Relaxed structures from a DFT study of one Li atom on free-standing monolayer 1H-WS2 with two neighbouring S vacancies in the upper face

They can include metastable forms and reference structures, such as a clean host or a free molecule. Learned potentials proposed many of the starting structures, and made any amorphous part.

A slab (LiS52W27, net moment 1 μB), relaxed in r2SCAN+rVV10:
80
Lattice="14.2655 8.2362 0 -14.2655 8.2362 0 0 0 17" pbc="T T F"
S -0.815 1.362 6.482
S 0.775 15.068 6.478
S 2.371 1.411 6.578
S -2.401 4.111 6.634
S 0.799 4.128 6.617
S -10.311 6.878 6.625
S -0.82 12.324 6.607
S 2.399 12.318 6.602
S -2.341 15.115 6.596
S -5.554 4.121 6.7
S 3.971 4.115 6.711
S 7.135 4.124 6.733
S -7.147 6.88 6.708
S -3.981 6.871 6.706
S -0.803 6.88 6.674
S 2.389 6.859 6.697
S 5.563 6.859 6.728
S 8.74 6.874 6.711
S -8.733 9.624 6.715
S -5.562 9.621 6.728
S -2.395 9.611 6.698
S 0.791 9.599 6.678
S 3.974 9.594 6.7
S 7.147 9.606 6.711
S 10.316 9.627 6.651
S 5.559 12.349 6.683
S -3.962 12.366 6.703
W -0.697 16.064 8.047
W 0.7 2.243 8.098
W -2.289 2.257 8.142
W -12.025 7.813 8.071
W 0.783 13.282 8.077
W -3.958 5.022 8.249
W -0.797 5.011 8.194
W 2.362 5.012 8.243
W -8.761 7.788 8.249
W 0.789 7.772 8.245
W 10.385 7.809 8.221
W -0.789 10.536 8.232
W 2.371 10.53 8.231
W -2.322 13.313 8.206
W 3.928 13.279 8.189
W 3.904 2.271 8.25
W -7.143 5.041 8.26
W 5.544 5.029 8.29
W 8.739 5.05 8.279
W -5.561 7.782 8.281
W -2.382 7.78 8.257
W 3.963 7.774 8.275
W 7.158 7.785 8.281
W -7.15 10.529 8.292
W -3.957 10.54 8.274
W 5.552 10.528 8.262
W 8.746 10.529 8.257
S 2.146 1.286 9.735
S 0.729 4.014 9.738
S -10.476 6.891 9.724
S -0.732 12.441 9.749
S 2.322 12.428 9.743
S -2.153 15.221 9.727
S -2.322 4.042 9.756
S -5.541 4.12 9.82
S 3.92 4.091 9.827
S 7.143 4.129 9.849
S -3.957 6.849 9.825
S -0.793 6.828 9.792
S 2.358 6.841 9.817
S -7.176 6.869 9.826
S 5.557 6.87 9.844
S 8.797 6.898 9.818
S -8.779 9.601 9.828
S -5.548 9.618 9.844
S -2.36 9.623 9.818
S 0.789 9.615 9.799
S 3.95 9.626 9.818
S 7.157 9.624 9.83
S 10.433 9.621 9.768
S -3.901 12.403 9.811
S 5.505 12.382 9.795
Li 1.299 14.74 10.522

A slab (LiS52W27, net moment 1 μB), relaxed in r2SCAN+rVV10:
80
Lattice="14.2655 8.2362 0 -14.2655 8.2362 0 0 0 17" pbc="T T F"
S -0.796 1.391 6.495
S 0.792 15.114 6.511
S 2.391 1.403 6.641
S 11.864 6.863 6.581
S -5.547 4.128 6.732
S -2.389 4.116 6.672
S 0.81 4.114 6.673
S -10.281 6.882 6.655
S -7.126 6.882 6.744
S -3.962 6.88 6.747
S -0.791 6.881 6.729
S 8.713 6.872 6.739
S 0.792 9.619 6.743
S 7.137 9.612 6.747
S 10.304 9.634 6.672
S -3.964 12.363 6.74
S -0.772 12.366 6.685
S 2.357 12.363 6.682
S 5.558 12.354 6.723
S 3.971 4.116 6.759
S 7.13 4.127 6.77
S 2.384 6.866 6.752
S 5.548 6.866 6.771
S -8.721 9.634 6.754
S -5.548 9.626 6.769
S -2.373 9.629 6.752
S 3.961 9.613 6.752
W 13.467 7.802 8.016
W 0.729 2.207 8.136
W -11.952 7.769 8.121
W -2.303 2.236 8.163
W -0.791 5.002 8.243
W 10.363 7.802 8.242
W -2.337 13.33 8.245
W 3.938 13.298 8.24
W 0.781 13.389 8.183
W 3.926 2.273 8.3
W -7.134 5.044 8.295
W -3.95 5.024 8.284
W 2.365 5.013 8.294
W 5.544 5.035 8.334
W 8.734 5.053 8.313
W -8.74 7.789 8.286
W -5.546 7.786 8.319
W -2.37 7.787 8.306
W 0.792 7.782 8.304
W 3.957 7.787 8.324
W 7.148 7.791 8.318
W -7.139 10.534 8.331
W -3.95 10.547 8.319
W 5.55 10.537 8.305
W 8.744 10.532 8.287
W -0.778 10.562 8.297
W 2.367 10.555 8.293
S 2.191 1.266 9.794
S -2.325 4.023 9.786
S 0.737 3.99 9.777
S -0.789 6.824 9.843
S -10.423 6.886 9.777
S 12.076 6.986 9.765
S 10.425 9.611 9.796
S 5.516 12.388 9.839
S -0.742 12.481 9.807
S 2.325 12.466 9.794
S -5.533 4.121 9.853
S 3.929 4.096 9.875
S 7.146 4.134 9.889
S -3.946 6.849 9.866
S 2.36 6.845 9.871
S -7.158 6.87 9.863
S 5.554 6.878 9.887
S 8.787 6.902 9.85
S -8.756 9.6 9.871
S -5.538 9.621 9.885
S -2.354 9.634 9.869
S 0.794 9.633 9.862
S 3.952 9.642 9.869
S 7.159 9.63 9.866
S -3.905 12.412 9.851
Li 0.556 15.956 10.505

A slab (LiS52W27, net moment 1 μB), relaxed in r2SCAN+rVV10:
80
Lattice="14.2655 8.2362 0 -14.2655 8.2362 0 0 0 17" pbc="T T F"
Li 13.455 7.768 6.085
S -0.8 1.385 7.557
S 2.414 1.394 7.633
S 0.799 15.088 7.556
S -2.396 4.108 7.71
S 0.81 4.124 7.689
S -10.289 6.876 7.688
S 11.88 6.86 7.652
S 10.292 9.627 7.709
S -0.782 12.338 7.709
S 2.359 12.344 7.71
S -5.555 4.12 7.77
S 3.976 4.118 7.774
S 7.134 4.119 7.796
S -7.13 6.869 7.776
S -3.968 6.864 7.781
S -0.796 6.868 7.759
S 2.384 6.863 7.776
S 5.548 6.862 7.798
S 8.711 6.865 7.771
S -8.711 9.621 7.774
S -5.549 9.61 7.798
S -2.381 9.608 7.78
S 0.79 9.602 7.77
S 3.96 9.605 7.781
S 7.129 9.607 7.781
S -3.965 12.349 7.771
S 5.55 12.35 7.759
W 0.767 2.206 9.141
W -11.97 7.797 9.141
W 13.5 7.795 9.118
W -2.321 2.222 9.203
W 0.764 13.353 9.203
W 3.926 2.267 9.307
W -7.142 5.036 9.332
W -3.956 5.013 9.321
W -0.793 4.99 9.272
W 2.368 5.009 9.312
W 8.735 5.044 9.343
W -8.744 7.783 9.312
W -2.374 7.772 9.338
W 0.79 7.77 9.332
W 7.144 7.783 9.348
W 10.351 7.801 9.278
W -3.953 10.532 9.348
W -0.784 10.541 9.322
W 2.363 10.541 9.321
W 5.543 10.531 9.339
W 8.735 10.523 9.323
W -2.334 13.302 9.277
W 3.925 13.292 9.272
W 5.544 5.028 9.356
W -5.551 7.774 9.352
W 3.956 7.779 9.352
W -7.139 10.524 9.356
S 2.194 1.266 10.8
S -2.325 4.01 10.822
S 0.747 3.975 10.795
S -10.45 6.896 10.795
S 12.071 6.97 10.798
S 10.415 9.601 10.839
S -0.743 12.457 10.838
S 2.31 12.455 10.822
S -5.541 4.111 10.89
S 3.927 4.083 10.892
S 7.143 4.124 10.914
S -3.951 6.838 10.901
S -0.789 6.809 10.872
S 2.36 6.833 10.897
S -7.169 6.864 10.897
S 5.55 6.866 10.915
S 8.781 6.89 10.882
S -8.766 9.596 10.892
S -5.544 9.611 10.915
S -2.359 9.619 10.9
S 0.79 9.619 10.89
S 3.945 9.632 10.901
S 7.15 9.621 10.901
S -3.908 12.397 10.882
S 5.502 12.385 10.872

A slab (LiS52W27, net moment 1 μB), relaxed in r2SCAN+rVV10:
80
Lattice="14.2655 8.2362 0 -14.2655 8.2362 0 0 0 17" pbc="T T F"
Li -13.437 8.709 6.069
S -0.82 1.367 7.562
S 0.771 15.081 7.565
S 2.416 1.395 7.655
S -2.399 4.11 7.723
S 0.803 4.123 7.703
S -10.292 6.87 7.702
S 11.893 6.868 7.661
S 10.291 9.622 7.727
S -0.786 12.34 7.73
S 2.358 12.341 7.726
S -5.556 4.119 7.785
S 3.978 4.124 7.788
S 7.138 4.122 7.812
S -7.131 6.869 7.791
S -3.968 6.868 7.796
S -0.798 6.872 7.775
S 2.383 6.863 7.792
S 5.552 6.864 7.814
S 8.718 6.865 7.788
S -8.705 9.62 7.787
S -5.545 9.614 7.814
S -2.38 9.612 7.799
S 0.789 9.603 7.787
S 3.962 9.603 7.798
S 7.133 9.606 7.798
S 5.552 12.346 7.774
S -3.961 12.356 7.789
W 13.488 7.791 9.128
W -2.32 2.225 9.215
W 0.75 2.208 9.158
W -11.974 7.779 9.159
W 0.768 13.355 9.219
W 3.935 2.272 9.32
W -7.142 5.036 9.347
W -3.957 5.015 9.335
W -0.796 4.992 9.286
W 2.366 5.006 9.326
W -8.747 7.782 9.326
W 0.79 7.769 9.348
W 10.361 7.796 9.296
W -0.784 10.543 9.342
W 2.364 10.539 9.337
W 8.737 10.523 9.341
W -2.334 13.313 9.297
W 3.926 13.288 9.286
W 5.545 5.029 9.37
W 8.736 5.045 9.36
W -5.552 7.776 9.367
W -2.375 7.774 9.355
W 3.957 7.777 9.368
W 7.148 7.783 9.366
W -7.138 10.525 9.37
W -3.952 10.536 9.366
W 5.544 10.529 9.355
S 2.193 1.265 10.805
S -2.328 4.011 10.836
S 0.742 3.973 10.808
S -10.451 6.892 10.81
S 12.074 6.973 10.823
S 2.311 12.453 10.838
S -5.541 4.113 10.905
S 3.927 4.082 10.906
S 7.143 4.125 10.93
S -3.953 6.84 10.916
S -0.791 6.81 10.888
S 2.359 6.83 10.911
S -7.17 6.865 10.91
S 5.552 6.866 10.931
S 8.784 6.891 10.9
S -8.766 9.597 10.905
S -5.544 9.612 10.93
S -2.359 9.621 10.918
S 0.791 9.618 10.907
S 3.947 9.63 10.917
S 7.152 9.62 10.918
S 10.421 9.603 10.854
S -3.907 12.4 10.901
S 5.503 12.383 10.888
S -0.739 12.461 10.856

A slab (LiS52W27, net moment 1 μB), relaxed in r2SCAN+rVV10:
80
Lattice="14.2655 8.2362 0 -14.2655 8.2362 0 0 0 17" pbc="T T F"
Li 11.78 8.673 6.068
S -0.827 1.395 7.536
S 0.784 15.062 7.545
S 0.806 4.113 7.699
S -2.407 4.165 7.672
S -10.295 6.87 7.693
S -11.888 9.594 7.676
S 10.261 9.625 7.693
S -0.774 12.336 7.715
S 2.373 12.322 7.696
S 5.556 12.34 7.747
S -2.33 15.114 7.678
S -5.567 4.137 7.752
S 3.964 4.094 7.8
S 7.133 4.117 7.818
S 2.385 6.849 7.783
S 5.55 6.843 7.809
S -7.142 6.885 7.779
S -3.979 6.891 7.775
S -0.795 6.885 7.753
S 8.728 6.86 7.78
S -8.735 9.623 7.8
S -5.559 9.627 7.809
S -2.383 9.621 7.783
S 0.792 9.599 7.77
S 3.961 9.586 7.78
S 7.118 9.594 7.771
S -3.953 12.362 7.784
W 13.609 7.858 9.104
W 0.7 2.188 9.165
W -2.343 2.309 9.161
W -11.986 7.695 9.179
W 0.829 13.335 9.198
W -7.145 5.04 9.321
W -3.963 5.034 9.303
W -0.803 5.006 9.261
W 2.359 5 9.326
W -8.756 7.778 9.328
W -2.378 7.783 9.335
W 0.791 7.769 9.332
W 10.369 7.812 9.28
W -10.366 10.483 9.338
W -0.778 10.539 9.325
W 2.372 10.53 9.32
W 5.544 10.521 9.331
W 8.718 10.536 9.302
W -2.309 13.308 9.284
W 3.94 13.275 9.266
W 5.539 5.017 9.376
W -5.558 7.785 9.354
W 3.958 7.767 9.358
W 7.151 7.779 9.351
W -7.149 10.524 9.376
W -3.951 10.543 9.357
W -5.521 13.283 9.358
S -2.338 4.043 10.815
S 0.721 3.975 10.8
S -10.437 6.855 10.819
S 12.13 7.004 10.767
S -12.134 9.448 10.801
S 10.417 9.64 10.807
S 2.342 12.435 10.83
S -0.712 12.455 10.831
S -5.544 4.118 10.874
S 3.911 4.073 10.912
S 7.146 4.126 10.931
S -3.957 6.847 10.895
S -0.794 6.817 10.869
S 2.356 6.83 10.903
S -7.169 6.861 10.898
S 5.556 6.864 10.923
S 8.8 6.902 10.887
S -8.78 9.588 10.913
S -5.543 9.616 10.925
S -2.356 9.624 10.904
S 0.795 9.615 10.892
S 3.952 9.623 10.9
S 7.155 9.624 10.893
S -3.888 12.409 10.892
S 5.514 12.373 10.867

A slab (LiS52W27, net moment 1 μB), relaxed in r2SCAN+rVV10:
80
Lattice="14.2655 8.2362 0 -14.2655 8.2362 0 0 0 17" pbc="T T F"
Li 0.823 0.474 6.07
S -0.861 1.388 7.527
S 0.773 15.031 7.529
S 0.797 4.116 7.693
S -2.418 4.155 7.677
S -10.3 6.866 7.692
S -0.801 6.887 7.746
S -11.9 9.6 7.685
S 10.279 9.623 7.7
S -0.79 12.325 7.702
S 2.39 12.298 7.679
S 5.565 12.332 7.746
S -2.344 15.117 7.666
S -5.562 4.124 7.759
S 3.967 4.098 7.798
S 2.387 6.844 7.78
S 5.559 6.842 7.809
S -7.143 6.879 7.78
S -3.984 6.888 7.775
S 8.737 6.865 7.782
S -8.732 9.62 7.798
S -5.559 9.627 7.809
S -2.389 9.619 7.778
S 0.792 9.591 7.76
S 3.974 9.576 7.775
S 7.136 9.591 7.777
S -7.129 12.355 7.818
S -3.95 12.367 7.783
W 13.592 7.846 9.085
W 0.651 2.227 9.175
W -2.328 2.307 9.17
W -12.007 7.681 9.175
W 0.836 13.302 9.172
W -7.144 5.035 9.325
W -3.966 5.034 9.308
W -0.808 5.013 9.257
W 2.355 4.994 9.325
W -8.761 7.775 9.325
W -2.382 7.784 9.332
W 0.79 7.765 9.326
W 10.381 7.817 9.278
W -10.362 10.488 9.333
W -0.779 10.534 9.315
W 2.378 10.519 9.309
W 5.551 10.515 9.332
W 8.734 10.528 9.314
W -2.304 13.316 9.279
W 3.939 13.264 9.257
W 5.54 5.016 9.374
W -5.561 7.785 9.355
W 3.963 7.761 9.355
W 7.157 7.776 9.355
W -7.149 10.523 9.374
W -3.951 10.544 9.355
W -5.518 13.285 9.358
S -2.337 4.05 10.818
S 0.707 3.992 10.81
S -10.451 6.849 10.811
S 12.14 7.008 10.768
S -12.153 9.453 10.779
S 10.433 9.637 10.818
S 2.341 12.422 10.819
S -0.701 12.451 10.819
S -5.543 4.117 10.881
S 3.911 4.068 10.91
S -0.797 6.822 10.865
S 2.355 6.827 10.898
S -7.174 6.86 10.897
S -3.959 6.85 10.896
S 5.558 6.859 10.924
S 8.808 6.902 10.888
S -8.785 9.586 10.91
S -5.545 9.617 10.924
S -2.355 9.625 10.899
S 0.796 9.611 10.882
S 3.955 9.616 10.897
S 7.159 9.618 10.899
S -7.118 12.361 10.93
S -3.883 12.411 10.888
S 5.511 12.368 10.865

A slab (LiS52W27, net moment 1 μB), relaxed in r2SCAN+rVV10:
80
Lattice="14.2655 8.2362 0 -14.2655 8.2362 0 0 0 17" pbc="T T F"
S -0.803 1.358 6.096
S 0.776 15.095 6.092
S 2.391 1.394 6.192
S -2.395 4.101 6.247
S 0.797 4.117 6.229
S -10.307 6.869 6.246
S -0.783 12.348 6.245
S 2.363 12.345 6.247
S -2.356 15.11 6.188
S -5.554 4.115 6.307
S 3.97 4.109 6.32
S 7.137 4.119 6.337
S -7.138 6.869 6.315
S -3.972 6.866 6.315
S -0.8 6.873 6.289
S 2.382 6.858 6.309
S 5.554 6.855 6.335
S 8.728 6.866 6.31
S -8.719 9.623 6.331
S -5.55 9.617 6.336
S -2.38 9.616 6.313
S 0.79 9.605 6.3
S 3.965 9.6 6.314
S 7.139 9.602 6.317
S 10.309 9.621 6.253
S 5.549 12.344 6.298
S -3.958 12.36 6.308
W -2.304 2.226 7.749
W 0.734 2.213 7.695
W -12.005 7.796 7.688
W 0.767 13.352 7.74
W -0.752 16.032 7.66
W -0.8 5 7.808
W 10.369 7.797 7.821
W -2.329 13.314 7.817
W 3.927 13.271 7.818
W 3.913 2.27 7.86
W -7.142 5.031 7.87
W -3.956 5.013 7.856
W 2.36 5.008 7.851
W 5.545 5.024 7.897
W 8.74 5.046 7.883
W -8.745 7.776 7.854
W -5.553 7.776 7.889
W -2.376 7.778 7.87
W 0.788 7.771 7.861
W 3.958 7.774 7.885
W 7.152 7.779 7.885
W -7.129 10.532 7.901
W -3.949 10.538 7.884
W -0.783 10.545 7.856
W 2.365 10.536 7.853
W 5.548 10.523 7.875
W 8.743 10.52 7.862
S 0.733 3.994 9.337
S -10.463 6.88 9.336
S -2.186 15.207 9.344
S 2.146 1.266 9.363
S -2.327 4.021 9.363
S -5.538 4.109 9.426
S 3.92 4.093 9.436
S -3.951 6.841 9.433
S -0.793 6.82 9.405
S 2.356 6.836 9.429
S -7.164 6.857 9.435
S 8.789 6.892 9.421
S -8.751 9.6 9.437
S -2.355 9.622 9.433
S 0.79 9.617 9.42
S 3.947 9.625 9.434
S 7.156 9.615 9.437
S 10.423 9.602 9.379
S -3.902 12.401 9.42
S 2.307 12.436 9.362
S 5.51 12.37 9.413
S -0.741 12.457 9.376
S 7.15 4.134 9.456
S 5.553 6.866 9.45
S -5.532 9.613 9.453
Li -10.448 8.743 10.908

A slab (LiS52W27, net moment 1 μB), relaxed in r2SCAN+rVV10:
80
Lattice="14.2655 8.2362 0 -14.2655 8.2362 0 0 0 17" pbc="T T F"
S -0.823 1.373 6.407
S 0.778 15.077 6.409
S 2.357 1.369 6.56
S -5.538 4.133 6.639
S -2.386 4.135 6.563
S 0.817 4.134 6.551
S 3.986 4.145 6.596
S -10.28 6.881 6.559
S -7.121 6.885 6.649
S -3.954 6.886 6.65
S -0.779 6.886 6.628
S 2.399 6.866 6.648
S 8.744 6.877 6.648
S 11.913 6.881 6.553
S -8.682 9.622 6.601
S 0.81 9.615 6.64
S 10.307 9.631 6.581
S 2.388 12.343 6.569
S -3.939 12.374 6.648
S -0.771 12.353 6.583
S 5.566 12.359 6.633
S 7.156 4.133 6.664
S 5.573 6.872 6.663
S -5.53 9.633 6.666
S -2.363 9.627 6.652
S 3.983 9.609 6.651
S 7.15 9.616 6.652
W 0.667 2.208 8.018
W -12.022 7.726 8.016
W 13.623 7.864 7.986
W -2.301 2.291 8.068
W 3.968 2.293 8.1
W -0.769 5.008 8.143
W 0.831 13.34 8.073
W -7.126 5.049 8.2
W -3.938 5.036 8.19
W 2.383 4.995 8.176
W 5.554 5.032 8.214
W 8.754 5.057 8.216
W -8.743 7.805 8.175
W -5.539 7.796 8.22
W -2.358 7.788 8.209
W 0.807 7.781 8.199
W 3.978 7.781 8.219
W 7.165 7.79 8.22
W 10.374 7.817 8.159
W -7.129 10.537 8.218
W 2.39 10.547 8.194
W 5.562 10.539 8.211
W 8.752 10.539 8.194
W -3.936 10.551 8.222
W -0.763 10.552 8.196
W -2.311 13.317 8.16
W 3.948 13.302 8.152
S 12.093 6.986 9.642
S 0.77 3.969 9.665
S -2.306 4.055 9.697
S 3.925 4.053 9.739
S -0.77 6.825 9.743
S -10.441 6.921 9.677
S -8.788 9.612 9.749
S 10.435 9.635 9.698
S 2.352 12.448 9.702
S 5.527 12.393 9.747
S -0.708 12.461 9.7
S 0.867 0.53 9.792
S -5.524 4.13 9.758
S 7.154 4.137 9.776
S 2.378 6.83 9.755
S -7.159 6.884 9.757
S -3.94 6.861 9.769
S 5.567 6.865 9.78
S 8.799 6.903 9.758
S -5.534 9.63 9.782
S -2.342 9.632 9.771
S 0.812 9.624 9.759
S 3.969 9.63 9.771
S 7.168 9.629 9.771
S -3.89 12.41 9.759
Li -11.19 9.175 10.593

A slab (LiS52W27, net moment 1 μB), relaxed in r2SCAN+rVV10:
80
Lattice="14.2655 8.2362 0 -14.2655 8.2362 0 0 0 17" pbc="T T F"
Li -11.813 7.757 6.098
S -0.792 1.396 7.543
S 2.403 1.412 7.563
S 0.787 15.09 7.56
S -2.376 4.128 7.709
S 3.999 4.136 7.705
S 0.806 4.162 7.654
S -10.244 6.852 7.654
S 11.876 6.863 7.654
S -8.683 9.639 7.702
S 10.314 9.636 7.709
S -0.771 12.347 7.705
S 2.388 12.343 7.701
S -5.53 4.13 7.776
S 7.156 4.134 7.773
S -7.104 6.877 7.767
S -3.944 6.875 7.785
S -0.778 6.877 7.768
S 2.398 6.876 7.767
S 5.57 6.876 7.784
S 8.732 6.877 7.768
S -5.521 9.622 7.782
S -2.358 9.616 7.784
S 0.81 9.614 7.773
S 3.984 9.613 7.782
S 7.152 9.62 7.785
S -3.944 12.363 7.767
S 5.571 12.356 7.767
W 0.798 2.195 9.09
W -11.98 7.849 9.105
W 13.575 7.856 9.09
W -2.302 2.266 9.209
W -10.326 10.508 9.204
W 0.815 13.332 9.203
W -3.932 5.028 9.33
W -0.764 4.996 9.279
W 2.385 4.994 9.277
W 5.556 5.028 9.327
W -7.124 5.05 9.329
W 8.747 5.051 9.33
W -8.74 7.816 9.275
W -5.535 7.791 9.344
W -2.353 7.782 9.345
W 0.811 7.778 9.33
W 3.977 7.78 9.344
W 7.161 7.789 9.345
W 10.368 7.806 9.279
W -7.13 10.535 9.324
W -3.937 10.545 9.344
W 2.389 10.55 9.323
W 5.563 10.54 9.343
W 8.757 10.534 9.329
W -0.765 10.553 9.326
W -2.32 13.316 9.277
W 3.939 13.304 9.274
S 0.81 3.937 10.765
S -2.299 4.037 10.834
S 3.922 4.036 10.833
S -10.454 6.972 10.755
S 12.073 6.973 10.764
S -8.803 9.617 10.832
S 10.432 9.614 10.835
S -0.722 12.464 10.832
S 2.347 12.458 10.831
S 0.8 0.476 10.854
S -5.526 4.128 10.893
S 7.148 4.126 10.89
S -0.762 6.817 10.878
S 2.384 6.815 10.876
S -7.17 6.896 10.875
S -3.941 6.858 10.902
S 5.564 6.856 10.901
S 8.793 6.894 10.878
S -5.543 9.628 10.9
S -2.344 9.632 10.901
S 0.813 9.625 10.89
S 3.968 9.629 10.899
S 7.167 9.626 10.902
S -3.898 12.406 10.876
S 5.52 12.404 10.874

A slab (LiS52W27, net moment 1 μB), relaxed in r2SCAN+rVV10:
80
Lattice="14.2655 8.2362 0 -14.2655 8.2362 0 0 0 17" pbc="T T F"
Li -11.854 7.78 6.111
S -0.81 1.355 7.527
S 0.751 15.066 7.52
S 2.386 1.42 7.616
S -2.362 15.104 7.628
S -5.551 4.115 7.748
S -2.397 4.101 7.688
S 0.798 4.136 7.659
S 3.977 4.123 7.749
S -10.294 6.865 7.668
S -7.13 6.869 7.748
S -0.801 6.875 7.729
S 2.386 6.861 7.746
S -8.714 9.626 7.743
S 0.789 9.596 7.735
S 3.972 9.594 7.749
S 10.312 9.623 7.697
S -0.798 12.325 7.673
S 2.369 12.325 7.663
S 5.557 12.34 7.73
S -3.96 12.357 7.746
S 7.14 4.124 7.771
S -3.97 6.863 7.755
S 5.559 6.861 7.772
S 8.73 6.867 7.752
S -5.548 9.614 7.77
S -2.386 9.608 7.751
S 7.145 9.603 7.758
W 0.722 2.241 9.123
W -12.02 7.81 9.116
W -0.749 16.034 9.089
W -2.29 2.232 9.191
W -0.795 5.003 9.245
W 0.769 13.317 9.154
W 3.92 13.271 9.237
W 3.926 2.271 9.28
W -7.143 5.035 9.304
W -3.955 5.014 9.298
W 2.364 5.009 9.286
W 5.547 5.028 9.33
W 8.74 5.045 9.321
W -8.746 7.791 9.28
W -5.554 7.775 9.324
W -2.377 7.775 9.311
W 0.791 7.769 9.3
W 3.962 7.774 9.323
W 7.154 7.781 9.326
W 10.372 7.798 9.262
W -7.141 10.526 9.326
W -3.953 10.535 9.321
W -0.786 10.536 9.291
W 2.368 10.531 9.282
W 5.55 10.525 9.31
W 8.745 10.522 9.305
W -2.326 13.308 9.252
S -10.472 6.898 10.745
S 2.165 1.279 10.767
S -2.321 4.024 10.804
S 0.737 3.997 10.779
S -0.79 6.819 10.846
S 10.43 9.607 10.818
S -0.735 12.45 10.807
S 2.31 12.438 10.786
S 5.5 12.381 10.842
S -2.177 15.209 10.778
S -5.542 4.114 10.867
S 3.926 4.083 10.864
S -3.955 6.842 10.875
S 2.361 6.834 10.866
S -7.176 6.867 10.867
S 5.555 6.865 10.889
S 8.791 6.89 10.862
S -8.771 9.595 10.863
S -5.546 9.613 10.886
S -2.359 9.62 10.873
S 0.794 9.617 10.855
S 3.948 9.627 10.869
S 7.155 9.619 10.878
S -7.121 12.359 10.889
S -3.901 12.398 10.857

A slab (LiS52W27, net moment 1 μB), relaxed in r2SCAN+rVV10:
80
Lattice="14.2655 8.2362 0 -14.2655 8.2362 0 0 0 17" pbc="T T F"
S -0.832 1.369 6.479
S 0.768 15.083 6.484
S -2.401 4.149 6.604
S 0.797 4.1 6.626
S -10.295 6.86 6.618
S 11.915 6.883 6.596
S -11.86 9.58 6.578
S 10.26 9.596 6.608
S 2.356 12.334 6.636
S -5.56 4.118 6.68
S 3.965 4.094 6.715
S 2.381 6.839 6.709
S 5.547 6.842 6.728
S -7.134 6.871 6.698
S -3.973 6.876 6.701
S -0.795 6.871 6.684
S 8.724 6.854 6.703
S -8.719 9.614 6.711
S -5.547 9.62 6.728
S -2.376 9.618 6.712
S 0.788 9.598 6.701
S 3.955 9.586 6.706
S 7.122 9.589 6.698
S -7.13 12.349 6.732
S 5.553 12.333 6.675
S -3.946 12.364 6.711
S -0.774 12.353 6.652
W 13.556 7.831 8.049
W 0.753 2.148 8.07
W -2.374 2.266 8.08
W -11.976 7.719 8.099
W 0.805 13.358 8.144
W -7.143 5.029 8.247
W -3.964 5.019 8.233
W -0.805 4.993 8.191
W 2.361 4.987 8.25
W -8.747 7.771 8.244
W 10.365 7.8 8.206
W 2.366 10.53 8.25
W 8.726 10.517 8.233
W -2.315 13.321 8.222
W 3.937 13.273 8.196
W 5.541 5.012 8.291
W -5.554 7.777 8.276
W -2.376 7.775 8.263
W 0.79 7.762 8.261
W 3.955 7.761 8.281
W 7.145 7.772 8.274
W -10.349 10.478 8.25
W -7.141 10.518 8.29
W -3.948 10.538 8.282
W -0.778 10.542 8.259
W 5.542 10.516 8.258
W -5.526 13.276 8.279
S 0.728 3.95 9.724
S -2.344 4.027 9.745
S -10.428 6.857 9.739
S 12.1 6.992 9.728
S -12.079 9.45 9.736
S -5.547 4.107 9.8
S 3.922 4.066 9.828
S -3.957 6.84 9.82
S -0.793 6.809 9.797
S 2.357 6.819 9.827
S -7.165 6.854 9.818
S 5.552 6.855 9.844
S 8.787 6.889 9.811
S -8.765 9.582 9.827
S -5.541 9.609 9.844
S -2.356 9.618 9.831
S 0.794 9.61 9.821
S 3.949 9.617 9.825
S 7.149 9.613 9.819
S 10.403 9.612 9.75
S -7.121 12.353 9.849
S -3.898 12.402 9.818
S 2.335 12.436 9.757
S 5.513 12.367 9.793
S -0.722 12.457 9.77
Li -0.84 1.99 10.521
